Relaxed structures from a DFT study of MoOF adsorbed on Mo(110) precovered with 7.1 N per nm²

They can include metastable forms and reference structures, such as a clean host or a free molecule. Learned potentials proposed many of the starting structures, and made any amorphous part.

A slab (FMo65N8O), relaxed in rev-vdW-DF2 with the first 32 atoms held:
75
Lattice="10.9074 0 0 -3.6358 10.2836 0 0 0 25" pbc="T T F"
Mo 0 0 6
Mo 2.727 0 6
Mo 5.454 0 6
Mo 8.181 0 6
Mo -0.909 2.571 6
Mo 1.818 2.571 6
Mo 4.545 2.571 6
Mo 7.272 2.571 6
Mo -1.818 5.142 6
Mo 0.909 5.142 6
Mo 3.636 5.142 6
Mo 6.363 5.142 6
Mo -2.727 7.713 6
Mo 0 7.713 6
Mo 2.727 7.713 6
Mo 5.454 7.713 6
Mo 0.909 1.285 8.226
Mo 3.636 1.285 8.226
Mo 6.363 1.285 8.226
Mo 9.089 1.285 8.226
Mo 0 3.856 8.226
Mo 2.727 3.856 8.226
Mo 5.454 3.856 8.226
Mo 8.181 3.856 8.226
Mo -0.909 6.427 8.226
Mo 1.818 6.427 8.226
Mo 4.545 6.427 8.226
Mo 7.272 6.427 8.226
Mo -1.818 8.998 8.226
Mo 0.909 8.998 8.226
Mo 3.636 8.998 8.226
Mo 6.363 8.998 8.226
Mo 0.006 0.014 10.423
Mo 5.446 0 10.42
Mo 7.265 2.537 10.429
Mo 4.55 2.57 10.448
Mo 3.637 5.135 10.406
Mo 9.079 5.146 10.382
Mo 0.004 7.747 10.439
Mo 4.576 10.272 10.45
Mo 2.712 0.04 10.545
Mo 1.816 2.588 10.5
Mo 0.877 5.142 10.47
Mo 6.404 5.141 10.458
Mo 2.726 7.701 10.455
Mo 5.453 7.675 10.451
Mo -0.906 2.568 10.55
Mo -2.717 7.728 10.558
Mo 6.437 1.157 12.64
Mo 5.388 3.813 12.602
Mo 1.868 6.446 12.649
Mo 3.587 8.969 12.637
Mo 9.287 1.036 12.743
Mo 8.067 3.555 12.694
Mo -0.168 4.046 12.719
Mo 2.685 3.992 12.665
Mo 4.588 6.289 12.661
Mo -0.798 6.689 12.687
Mo 6.225 8.667 12.703
Mo 0.917 9.058 12.691
Mo 3.797 1.274 12.768
Mo 1.048 1.588 12.803
Mo 7.458 6.161 12.751
Mo -2.014 9.193 12.757
N 9.084 5.123 13.429
N 7.236 10.253 13.376
N -0.562 8.318 13.744
N 7.846 1.932 13.756
N 5.998 7.047 13.77
N 2.51 7.88 13.778
N 4.165 3.146 14.005
N 1.158 3.346 14.039
O 2.406 0.801 14.299
Mo 2.634 2.588 14.976
F 2.861 2.964 16.802

A slab (FMo65N8O), relaxed in rev-vdW-DF2 with the first 32 atoms held:
75
Lattice="10.9074 0 0 -3.6358 10.2836 0 0 0 25" pbc="T T F"
Mo 0 0 6
Mo 2.727 0 6
Mo 5.454 0 6
Mo 8.181 0 6
Mo -0.909 2.571 6
Mo 1.818 2.571 6
Mo 4.545 2.571 6
Mo 7.272 2.571 6
Mo -1.818 5.142 6
Mo 0.909 5.142 6
Mo 3.636 5.142 6
Mo 6.363 5.142 6
Mo -2.727 7.713 6
Mo 0 7.713 6
Mo 2.727 7.713 6
Mo 5.454 7.713 6
Mo 0.909 1.285 8.226
Mo 3.636 1.285 8.226
Mo 6.363 1.285 8.226
Mo 9.089 1.285 8.226
Mo 0 3.856 8.226
Mo 2.727 3.856 8.226
Mo 5.454 3.856 8.226
Mo 8.181 3.856 8.226
Mo -0.909 6.427 8.226
Mo 1.818 6.427 8.226
Mo 4.545 6.427 8.226
Mo 7.272 6.427 8.226
Mo -1.818 8.998 8.226
Mo 0.909 8.998 8.226
Mo 3.636 8.998 8.226
Mo 6.363 8.998 8.226
Mo 7.276 2.544 10.449
Mo -1.815 5.144 10.393
Mo 2.724 7.707 10.44
Mo 5.48 7.658 10.444
Mo -0.013 7.751 10.446
Mo 7.269 10.28 10.388
Mo 2.702 0.008 10.453
Mo 5.446 0.002 10.473
Mo 8.188 0.014 10.468
Mo 1.811 2.602 10.451
Mo 4.546 2.572 10.451
Mo 9.997 2.57 10.545
Mo 0.909 5.135 10.48
Mo 3.637 5.145 10.47
Mo 6.383 5.13 10.464
Mo -2.725 7.713 10.536
Mo 3.717 8.938 12.51
Mo 3.629 1.339 12.613
Mo 5.455 3.774 12.638
Mo 1.793 6.488 12.593
Mo 9.245 1.029 12.715
Mo 1.028 1.618 12.719
Mo 8.044 3.506 12.727
Mo -0.158 4.108 12.715
Mo 7.422 6.14 12.703
Mo -0.798 6.739 12.709
Mo 6.27 8.676 12.725
Mo -1.983 9.284 12.715
Mo 2.758 3.963 12.819
Mo 0.865 9.071 12.837
Mo 6.324 1.078 12.912
Mo 4.574 6.34 12.865
N 9.082 5.119 13.327
N -0.004 0.018 13.372
N 7.9 1.912 13.822
N 4.649 2.465 13.781
N 1.211 3.227 13.803
N 6.102 7.056 13.816
N -0.668 8.354 13.808
O 3.022 5.663 14.031
N 2.478 9.681 14.034
Mo 2.631 7.813 14.578
F 2.516 7.331 16.396

A slab (FMo65N8O), relaxed in rev-vdW-DF2 with the first 32 atoms held:
75
Lattice="10.9074 0 0 -3.6358 10.2836 0 0 0 25" pbc="T T F"
Mo 0 0 6
Mo 2.727 0 6
Mo 5.454 0 6
Mo 8.181 0 6
Mo -0.909 2.571 6
Mo 1.818 2.571 6
Mo 4.545 2.571 6
Mo 7.272 2.571 6
Mo -1.818 5.142 6
Mo 0.909 5.142 6
Mo 3.636 5.142 6
Mo 6.363 5.142 6
Mo -2.727 7.713 6
Mo 0 7.713 6
Mo 2.727 7.713 6
Mo 5.454 7.713 6
Mo 0.909 1.285 8.226
Mo 3.636 1.285 8.226
Mo 6.363 1.285 8.226
Mo 9.089 1.285 8.226
Mo 0 3.856 8.226
Mo 2.727 3.856 8.226
Mo 5.454 3.856 8.226
Mo 8.181 3.856 8.226
Mo -0.909 6.427 8.226
Mo 1.818 6.427 8.226
Mo 4.545 6.427 8.226
Mo 7.272 6.427 8.226
Mo -1.818 8.998 8.226
Mo 0.909 8.998 8.226
Mo 3.636 8.998 8.226
Mo 6.363 8.998 8.226
Mo 1.814 2.603 10.449
Mo -1.815 5.145 10.392
Mo 2.726 7.704 10.437
Mo 5.481 7.656 10.44
Mo -0.014 7.752 10.449
Mo 7.27 10.28 10.387
Mo 2.707 0.011 10.462
Mo 8.187 0.016 10.467
Mo 7.279 2.544 10.452
Mo -0.907 2.571 10.543
Mo 4.549 2.568 10.456
Mo 0.904 5.139 10.478
Mo 3.636 5.141 10.472
Mo 6.383 5.128 10.463
Mo -2.725 7.714 10.535
Mo 1.811 10.282 10.469
Mo 3.718 8.932 12.503
Mo 3.648 1.35 12.633
Mo 5.459 3.776 12.629
Mo 1.791 6.488 12.594
Mo 9.252 1.024 12.716
Mo 1.03 1.603 12.707
Mo 8.04 3.496 12.736
Mo -0.16 4.1 12.712
Mo 7.428 6.133 12.704
Mo -0.803 6.731 12.711
Mo 6.268 8.668 12.723
Mo -1.98 9.276 12.715
Mo 2.743 3.961 12.82
Mo 0.864 9.067 12.846
Mo 6.345 1.057 12.898
Mo 4.57 6.336 12.86
N 9.082 5.108 13.337
N -0.003 0.006 13.367
N 7.9 1.893 13.826
N 4.368 2.718 13.784
N 1.199 3.204 13.799
N 6.106 7.047 13.811
N -0.664 8.347 13.811
O 3.027 5.667 14.038
N 2.481 9.663 14.033
Mo 2.632 7.798 14.585
F 2.494 7.313 16.4

A slab (FMo65N8O), relaxed in rev-vdW-DF2 with the first 32 atoms held:
75
Lattice="10.9074 0 0 -3.6358 10.2836 0 0 0 25" pbc="T T F"
Mo 0 0 6
Mo 2.727 0 6
Mo 5.454 0 6
Mo 8.181 0 6
Mo -0.909 2.571 6
Mo 1.818 2.571 6
Mo 4.545 2.571 6
Mo 7.272 2.571 6
Mo -1.818 5.142 6
Mo 0.909 5.142 6
Mo 3.636 5.142 6
Mo 6.363 5.142 6
Mo -2.727 7.713 6
Mo 0 7.713 6
Mo 2.727 7.713 6
Mo 5.454 7.713 6
Mo 0.909 1.285 8.226
Mo 3.636 1.285 8.226
Mo 6.363 1.285 8.226
Mo 9.089 1.285 8.226
Mo 0 3.856 8.226
Mo 2.727 3.856 8.226
Mo 5.454 3.856 8.226
Mo 8.181 3.856 8.226
Mo -0.909 6.427 8.226
Mo 1.818 6.427 8.226
Mo 4.545 6.427 8.226
Mo 7.272 6.427 8.226
Mo -1.818 8.998 8.226
Mo 0.909 8.998 8.226
Mo 3.636 8.998 8.226
Mo 6.363 8.998 8.226
Mo 0.003 0.015 10.425
Mo 5.45 0.01 10.415
Mo 7.268 2.539 10.433
Mo 3.641 5.144 10.412
Mo 9.079 5.145 10.38
Mo 0.005 7.74 10.437
Mo 5.452 7.671 10.447
Mo 2.712 0.038 10.545
Mo 1.817 2.59 10.494
Mo 4.549 2.575 10.45
Mo 0.867 5.141 10.459
Mo 6.404 5.138 10.46
Mo 2.722 7.705 10.455
Mo 4.564 10.273 10.463
Mo -0.907 2.565 10.55
Mo -2.72 7.73 10.558
Mo 5.398 3.81 12.603
Mo 2.673 4.002 12.648
Mo 3.566 8.942 12.638
Mo 0.893 9.09 12.647
Mo 9.282 1.035 12.749
Mo 6.43 1.161 12.659
Mo 8.062 3.553 12.698
Mo -0.177 4.051 12.72
Mo 7.447 6.17 12.741
Mo 4.572 6.33 12.687
Mo 1.859 6.424 12.657
Mo -0.795 6.709 12.689
Mo 6.232 8.684 12.691
Mo 3.809 1.284 12.764
Mo 1.051 1.588 12.793
Mo -2.041 9.213 12.777
N 9.079 5.134 13.405
N 7.224 10.266 13.411
N -0.549 8.341 13.732
N 7.845 1.932 13.764
N 6.031 7.068 13.771
N 3.004 7.478 13.772
N 4.149 3.173 13.999
N 1.147 3.347 14.03
O 2.413 0.807 14.291
Mo 2.625 2.597 14.966
F 2.833 2.988 16.792

A slab (FMo65N8O), relaxed in rev-vdW-DF2 with the first 32 atoms held:
75
Lattice="10.9074 0 0 -3.6358 10.2836 0 0 0 25" pbc="T T F"
Mo 0 0 6
Mo 2.727 0 6
Mo 5.454 0 6
Mo 8.181 0 6
Mo -0.909 2.571 6
Mo 1.818 2.571 6
Mo 4.545 2.571 6
Mo 7.272 2.571 6
Mo -1.818 5.142 6
Mo 0.909 5.142 6
Mo 3.636 5.142 6
Mo 6.363 5.142 6
Mo -2.727 7.713 6
Mo 0 7.713 6
Mo 2.727 7.713 6
Mo 5.454 7.713 6
Mo 0.909 1.285 8.226
Mo 3.636 1.285 8.226
Mo 6.363 1.285 8.226
Mo 9.089 1.285 8.226
Mo 0 3.856 8.226
Mo 2.727 3.856 8.226
Mo 5.454 3.856 8.226
Mo 8.181 3.856 8.226
Mo -0.909 6.427 8.226
Mo 1.818 6.427 8.226
Mo 4.545 6.427 8.226
Mo 7.272 6.427 8.226
Mo -1.818 8.998 8.226
Mo 0.909 8.998 8.226
Mo 3.636 8.998 8.226
Mo 6.363 8.998 8.226
Mo 10.904 0 10.406
Mo 1.817 2.603 10.442
Mo 3.643 5.148 10.413
Mo 9.082 5.146 10.392
Mo 0.005 7.738 10.449
Mo 1.822 10.283 10.409
Mo 2.715 0.013 10.483
Mo 7.266 2.542 10.451
Mo 4.549 2.574 10.47
Mo 0.869 5.145 10.465
Mo 6.399 5.13 10.466
Mo -2.728 7.722 10.549
Mo 2.724 7.708 10.467
Mo 5.454 7.674 10.454
Mo 4.567 10.279 10.479
Mo -0.898 2.574 10.553
Mo 3.741 1.311 12.645
Mo 2.675 3.951 12.636
Mo 3.552 8.944 12.648
Mo 6.415 1.16 12.678
Mo 1.076 1.569 12.687
Mo 8.05 3.55 12.711
Mo 5.368 3.834 12.652
Mo 7.451 6.181 12.735
Mo 4.598 6.327 12.712
Mo 1.871 6.422 12.662
Mo -0.774 6.715 12.703
Mo 6.253 8.717 12.702
Mo 0.85 9.143 12.678
Mo 9.285 1.042 12.751
Mo -0.169 4.057 12.76
Mo -2.015 9.256 12.761
N -0.007 0.02 13.425
N 9.09 5.129 13.378
N 7.827 1.922 13.77
N 6.042 7.101 13.771
N 3.046 7.442 13.767
N -0.568 8.353 13.754
N 4.109 2.998 13.98
N 1.181 3.235 14.003
Mo 2.62 2.649 15.151
O 2.517 1.053 15.763
F 2.827 3.971 16.474

A slab (Mo64N8), relaxed in rev-vdW-DF2 with the first 32 atoms held:
72
Lattice="10.9074 0 0 -3.6358 10.2836 0 0 0 25" pbc="T T F"
Mo 0 0 6
Mo 2.727 0 6
Mo 5.454 0 6
Mo 8.181 0 6
Mo -0.909 2.571 6
Mo 1.818 2.571 6
Mo 4.545 2.571 6
Mo 7.272 2.571 6
Mo -1.818 5.142 6
Mo 0.909 5.142 6
Mo 3.636 5.142 6
Mo 6.363 5.142 6
Mo -2.727 7.713 6
Mo 0 7.713 6
Mo 2.727 7.713 6
Mo 5.454 7.713 6
Mo 0.909 1.285 8.226
Mo 3.636 1.285 8.226
Mo 6.363 1.285 8.226
Mo 9.089 1.285 8.226
Mo 0 3.856 8.226
Mo 2.727 3.856 8.226
Mo 5.454 3.856 8.226
Mo 8.181 3.856 8.226
Mo -0.909 6.427 8.226
Mo 1.818 6.427 8.226
Mo 4.545 6.427 8.226
Mo 7.272 6.427 8.226
Mo -1.818 8.998 8.226
Mo 0.909 8.998 8.226
Mo 3.636 8.998 8.226
Mo 6.363 8.998 8.226
Mo 7.278 2.549 10.445
Mo 1.819 2.609 10.449
Mo 3.64 5.135 10.406
Mo -1.813 5.153 10.399
Mo 5.467 7.671 10.433
Mo -0.024 7.763 10.433
Mo 1.811 10.278 10.448
Mo 7.265 10.277 10.394
Mo 2.704 -0.001 10.47
Mo -0.899 2.583 10.543
Mo 4.556 2.569 10.458
Mo 6.396 5.127 10.461
Mo 0.894 5.175 10.501
Mo 2.706 7.707 10.467
Mo 4.548 10.279 10.496
Mo 8.165 7.714 10.556
Mo 3.621 1.353 12.623
Mo 5.385 3.836 12.638
Mo 4.543 6.33 12.642
Mo 1.891 6.451 12.56
Mo 3.647 8.92 12.568
Mo 9.242 1.055 12.721
Mo 0.999 1.588 12.705
Mo 8.042 3.572 12.706
Mo 2.666 3.959 12.73
Mo 7.425 6.173 12.739
Mo -0.789 6.738 12.696
Mo 6.242 8.691 12.744
Mo -2.005 9.285 12.749
Mo 6.372 1.156 12.804
Mo -0.206 4.116 12.752
Mo 0.884 9.108 12.854
N 10.88 0.014 13.413
N 9.074 5.165 13.409
N 7.867 1.967 13.787
N 4.225 2.79 13.752
N 1.203 3.211 13.784
N 5.971 7.06 13.768
N -0.639 8.342 13.8
N 2.378 9.792 13.85
